Relaxed structures: Fm-3m Li2S(111) on F-43m CdS(111)A

4 cells of Li2S(111) on 4 of CdS(111)A, with [1-10] along [10-1]; the film is strained by +3.6% and +3.6% in the plane and −1.3% along its normal. The learned potential PET-MAD placed the film on the substrate, for up to three pairs of terminations. DFT then relaxed up to 6 Å on each side of the interface, with the rest of the substrate held and the rest of the film rigid, and the same atoms of each slab alone.

The interface (28 Cd, 48 Li and 52 S atoms), relaxed in r2SCAN+rVV10:
128
Lattice="8.2902 0 0 -4.1451 7.1795 0 0 0 56" pbc="T T F"
Cd 2.061 1.176 7.407
S 2.071 5.981 8.223
S 0.082 2.338 8.393
S 4.052 2.338 8.373
S -2.072 6.07 8.401
Cd 6.21 3.574 9.024
Cd 2.069 3.78 9.329
Cd 0.167 7.077 9.335
Cd 3.975 7.074 9.34
S 6.218 3.588 11.636
S 2.072 3.595 11.837
S 0.005 7.177 11.841
S 4.141 7.179 11.845
Cd 2.072 1.197 12.62
Cd 6.218 1.197 12.62
Cd 0 4.786 12.62
Cd 4.145 4.786 12.62
S 2.072 1.197 15.158
S 6.218 1.197 15.158
S 0 4.786 15.158
S 4.145 4.786 15.158
Cd 0 2.393 16.005
Cd 4.145 2.393 16.005
Cd -2.073 5.983 16.005
Cd 2.072 5.983 16.005
S 0 2.393 18.543
S 4.145 2.393 18.543
S -2.073 5.983 18.543
S 2.072 5.983 18.543
Cd 0 0 19.389
Cd 4.145 0 19.389
Cd -2.073 3.59 19.389
Cd 2.072 3.59 19.389
S 0 0 21.927
S 4.145 0 21.927
S -2.073 3.59 21.927
S 2.072 3.59 21.927
Cd 2.072 1.197 22.773
Cd 6.218 1.197 22.773
Cd 0 4.786 22.773
Cd 4.145 4.786 22.773
S 2.045 1.214 25.302
S 6.216 1.214 25.302
S -0.014 4.779 25.317
S 4.131 4.802 25.295
Cd 4.132 2.403 26.083
Cd -2.084 5.997 26.13
Cd 2.058 5.997 26.128
Cd -0.013 2.392 26.225
S 4.12 2.416 28.638
S -0.023 2.317 28.749
S -2.2 6.072 28.656
S 2.143 6.068 28.656
Cd -0.027 7.125 29.217
Cd -2.082 3.68 29.341
Cd 2.034 3.679 29.341
Li 4.113 7.124 29.468
Li 1.976 1.181 31.245
Li 6.243 1.18 31.257
Li -0.033 4.793 31.519
S 4.11 0.019 31.866
S -0.033 0.092 31.94
S -2.024 3.537 31.952
S 1.959 3.536 31.952
Li 4.111 2.567 32.612
Li -2.353 5.881 32.615
Li 2.298 5.873 32.616
Li -0.032 2.348 32.747
Li -0.034 7.173 34.299
Li 8.256 0.027 34.356
Li 2.024 3.581 34.39
Li 6.196 3.582 34.389
S 4.111 2.394 35.102
S -2.109 5.977 35.102
S 2.042 5.977 35.101
S -0.034 2.398 35.164
Li 2.039 1.195 35.917
Li 6.184 1.195 35.917
Li -0.033 4.785 35.917
Li 4.112 4.785 35.917
Li -0.033 2.392 37.56
Li 4.112 2.392 37.56
Li -2.106 5.982 37.56
Li 2.039 5.982 37.56
S 2.039 1.195 38.351
S 6.184 1.195 38.351
S -0.033 4.785 38.351
S 4.112 4.785 38.351
Li 2.039 3.589 39.142
Li 6.184 3.589 39.142
Li -0.033 7.178 39.142
Li 4.112 7.178 39.142
Li 2.039 1.195 40.786
Li 6.184 1.195 40.786
Li -0.033 4.785 40.786
Li 4.112 4.785 40.786
S 2.039 3.589 41.577
S 6.184 3.589 41.577
S -0.033 7.178 41.577
S 4.112 7.178 41.577
Li -0.033 2.392 42.368
Li 4.112 2.392 42.368
Li -2.106 5.982 42.368
Li 2.039 5.982 42.368
Li 2.039 3.589 44.011
Li 6.184 3.589 44.011
Li -0.033 7.178 44.011
Li 4.112 7.178 44.011
S -0.033 2.392 44.787
S 4.112 2.392 44.787
S -2.106 5.982 44.787
S 2.04 5.982 44.787
Li 2.04 1.195 45.591
Li 6.185 1.195 45.591
Li -0.033 4.784 45.591
Li 4.112 4.784 45.591
Li -0.03 2.395 47.211
Li 4.115 2.395 47.211
Li -2.103 5.985 47.211
Li 2.042 5.985 47.211
S 2.042 1.197 48.029
S 6.187 1.197 48.029
S -0.031 4.787 48.029
S 4.114 4.787 48.029
Li 4.114 0.001 48.627
Li 8.259 0.001 48.627
Li 2.042 3.591 48.627
Li 6.187 3.591 48.627

The strained slab of Fm-3m Li2S(111) alone (48 Li and 24 S atoms), relaxed in r2SCAN+rVV10:
72
Lattice="8.2902 0 0 -4.1451 7.1795 0 0 0 30.72" pbc="T T F"
Li 2.033 1.199 6.697
Li 6.178 1.199 6.697
Li -0.04 4.789 6.697
Li 4.105 4.789 6.697
S 4.107 0.003 7.293
S 8.252 0.003 7.293
S 2.035 3.593 7.293
S 6.18 3.593 7.293
Li -0.037 2.397 8.113
Li 4.107 2.397 8.113
Li -2.11 5.986 8.113
Li 2.035 5.986 8.113
Li 4.106 0.003 9.732
Li 8.251 0.003 9.732
Li 2.033 3.593 9.732
Li 6.178 3.593 9.732
S -0.038 2.396 10.536
S 4.107 2.396 10.536
S -2.111 5.986 10.536
S 2.034 5.986 10.536
Li 2.034 1.2 11.312
Li 6.179 1.2 11.312
Li -0.039 4.789 11.312
Li 4.106 4.789 11.312
Li -0.039 2.396 12.956
Li 4.106 2.396 12.956
Li -2.111 5.986 12.956
Li 2.034 5.986 12.956
S 2.034 1.2 13.747
S 6.179 1.2 13.747
S -0.038 4.789 13.747
S 4.107 4.789 13.747
Li 4.106 0.003 14.538
Li 8.252 0.003 14.538
Li 2.034 3.593 14.538
Li 6.179 3.593 14.538
Li 2.034 1.2 16.182
Li 6.179 1.2 16.182
Li -0.039 4.79 16.182
Li 4.106 4.79 16.182
S 4.107 0.003 16.973
S 8.252 0.003 16.973
S 2.034 3.593 16.973
S 6.179 3.593 16.973
Li -0.039 2.396 17.764
Li 4.106 2.396 17.764
Li -2.111 5.986 17.764
Li 2.034 5.986 17.764
Li 4.106 0.003 19.407
Li 8.251 0.003 19.407
Li 2.034 3.593 19.407
Li 6.179 3.593 19.407
S -0.038 2.397 20.183
S 4.107 2.397 20.183
S -2.111 5.986 20.183
S 2.034 5.986 20.183
Li 2.034 1.199 20.987
Li 6.179 1.199 20.987
Li -0.038 4.789 20.987
Li 4.107 4.789 20.987
Li -0.036 2.4 22.607
Li 4.11 2.4 22.607
Li -2.108 5.989 22.607
Li 2.037 5.989 22.607
S 2.036 1.201 23.425
S 6.181 1.201 23.425
S -0.036 4.791 23.425
S 4.109 4.791 23.425
Li 4.109 0.005 24.023
Li 8.254 0.005 24.023
Li 2.036 3.595 24.023
Li 6.182 3.595 24.023

The interface (28 Cd, 48 Li and 52 S atoms), relaxed in r2SCAN+rVV10:
128
Lattice="8.2902 0 0 -4.1451 7.1795 0 0 0 56" pbc="T T F"
S 4.142 2.344 7.514
S -2.031 6.013 7.517
S 2.023 6.007 7.514
Cd 4.143 0.003 8.468
Cd 2.458 3.814 8.509
Cd 5.827 3.816 8.504
Cd 4.139 6.735 8.505
S -0.002 0.014 10.997
S 4.142 0 11.033
S -2.066 3.585 10.996
S 2.059 3.585 10.999
Cd 2.086 1.189 11.839
Cd 6.199 1.188 11.837
Cd -0.005 4.804 11.838
Cd 4.142 4.788 11.857
S 2.072 1.197 14.38
S 6.218 1.197 14.38
S 0 4.786 14.38
S 4.145 4.786 14.38
Cd 0 2.393 15.226
Cd 4.145 2.393 15.226
Cd -2.073 5.983 15.226
Cd 2.072 5.983 15.226
S 0 2.393 17.764
S 4.145 2.393 17.764
S -2.073 5.983 17.764
S 2.072 5.983 17.764
Cd 0 0 18.61
Cd 4.145 0 18.61
Cd -2.073 3.59 18.61
Cd 2.072 3.59 18.61
S 0 0 21.149
S 4.145 0 21.149
S -2.073 3.59 21.149
S 2.072 3.59 21.149
Cd 2.072 1.197 21.995
Cd 6.218 1.197 21.995
Cd 0 4.786 21.995
Cd 4.145 4.786 21.995
S 2.072 1.197 24.533
S 6.218 1.197 24.533
S 0 4.786 24.533
S 4.145 4.786 24.533
Cd 0 2.371 25.321
Cd -2.09 5.991 25.32
Cd 2.091 5.992 25.297
Cd 4.149 2.393 25.51
S -0.006 2.253 27.814
S -2.197 6.051 27.812
S 2.228 6.073 27.782
S 4.15 2.398 28.194
Cd 1.948 3.682 28.687
Cd 0.02 7.024 28.687
Cd -1.928 3.674 28.776
Cd 0.016 0.009 28.925
S 0.053 4.815 30.012
Li 4.143 2.391 31.022
Li 0.041 2.602 31.085
Li -1.871 5.913 31.085
Li 1.931 5.9 31.104
S 0.018 0.011 31.516
S 4.159 0.178 31.909
S 2.236 3.513 31.911
S 6.087 3.515 31.85
Li 0.032 4.806 32.534
Li 2.158 1.246 32.622
Li 6.169 1.246 32.599
Li 4.163 4.719 32.6
Li 0.018 0.01 34.256
Li 4.163 0.031 34.285
Li -2.068 3.592 34.261
Li 2.109 3.589 34.286
S 6.264 1.196 35.04
S 0.016 4.796 35.021
S 4.168 4.827 35.04
S 2.062 1.19 35.052
Li 0.018 2.405 35.837
Li 4.163 2.405 35.837
Li -2.054 5.994 35.837
Li 2.09 5.994 35.837
Li 2.09 1.208 37.481
Li 6.236 1.208 37.481
Li 0.018 4.798 37.481
Li 4.163 4.798 37.481
S 0.018 2.405 38.272
S 4.163 2.405 38.272
S -2.054 5.994 38.272
S 2.091 5.994 38.272
Li 0.018 0.011 39.063
Li 4.163 0.011 39.063
Li -2.055 3.601 39.063
Li 2.091 3.601 39.063
Li 0.018 2.405 40.706
Li 4.163 2.405 40.706
Li -2.055 5.994 40.706
Li 2.09 5.994 40.706
S 0.018 0.012 41.497
S 4.163 0.012 41.497
S -2.054 3.601 41.497
S 2.091 3.601 41.497
Li 2.091 1.208 42.288
Li 6.236 1.208 42.288
Li 0.018 4.798 42.288
Li 4.163 4.798 42.288
Li 0.018 0.011 43.932
Li 4.163 0.011 43.932
Li -2.055 3.601 43.932
Li 2.09 3.601 43.932
S 2.09 1.209 44.707
S 6.236 1.209 44.707
S 0.018 4.798 44.707
S 4.163 4.798 44.707
Li 0.019 2.405 45.511
Li 4.164 2.405 45.511
Li -2.054 5.994 45.511
Li 2.091 5.994 45.511
Li 2.089 1.212 47.131
Li 6.234 1.212 47.131
Li 0.017 4.802 47.131
Li 4.162 4.802 47.131
S 0.018 2.407 47.95
S 4.163 2.407 47.95
S -2.055 5.997 47.95
S 2.09 5.997 47.95
Li 0.017 0.015 48.548
Li 4.162 0.015 48.548
Li -2.055 3.604 48.548
Li 2.09 3.604 48.548
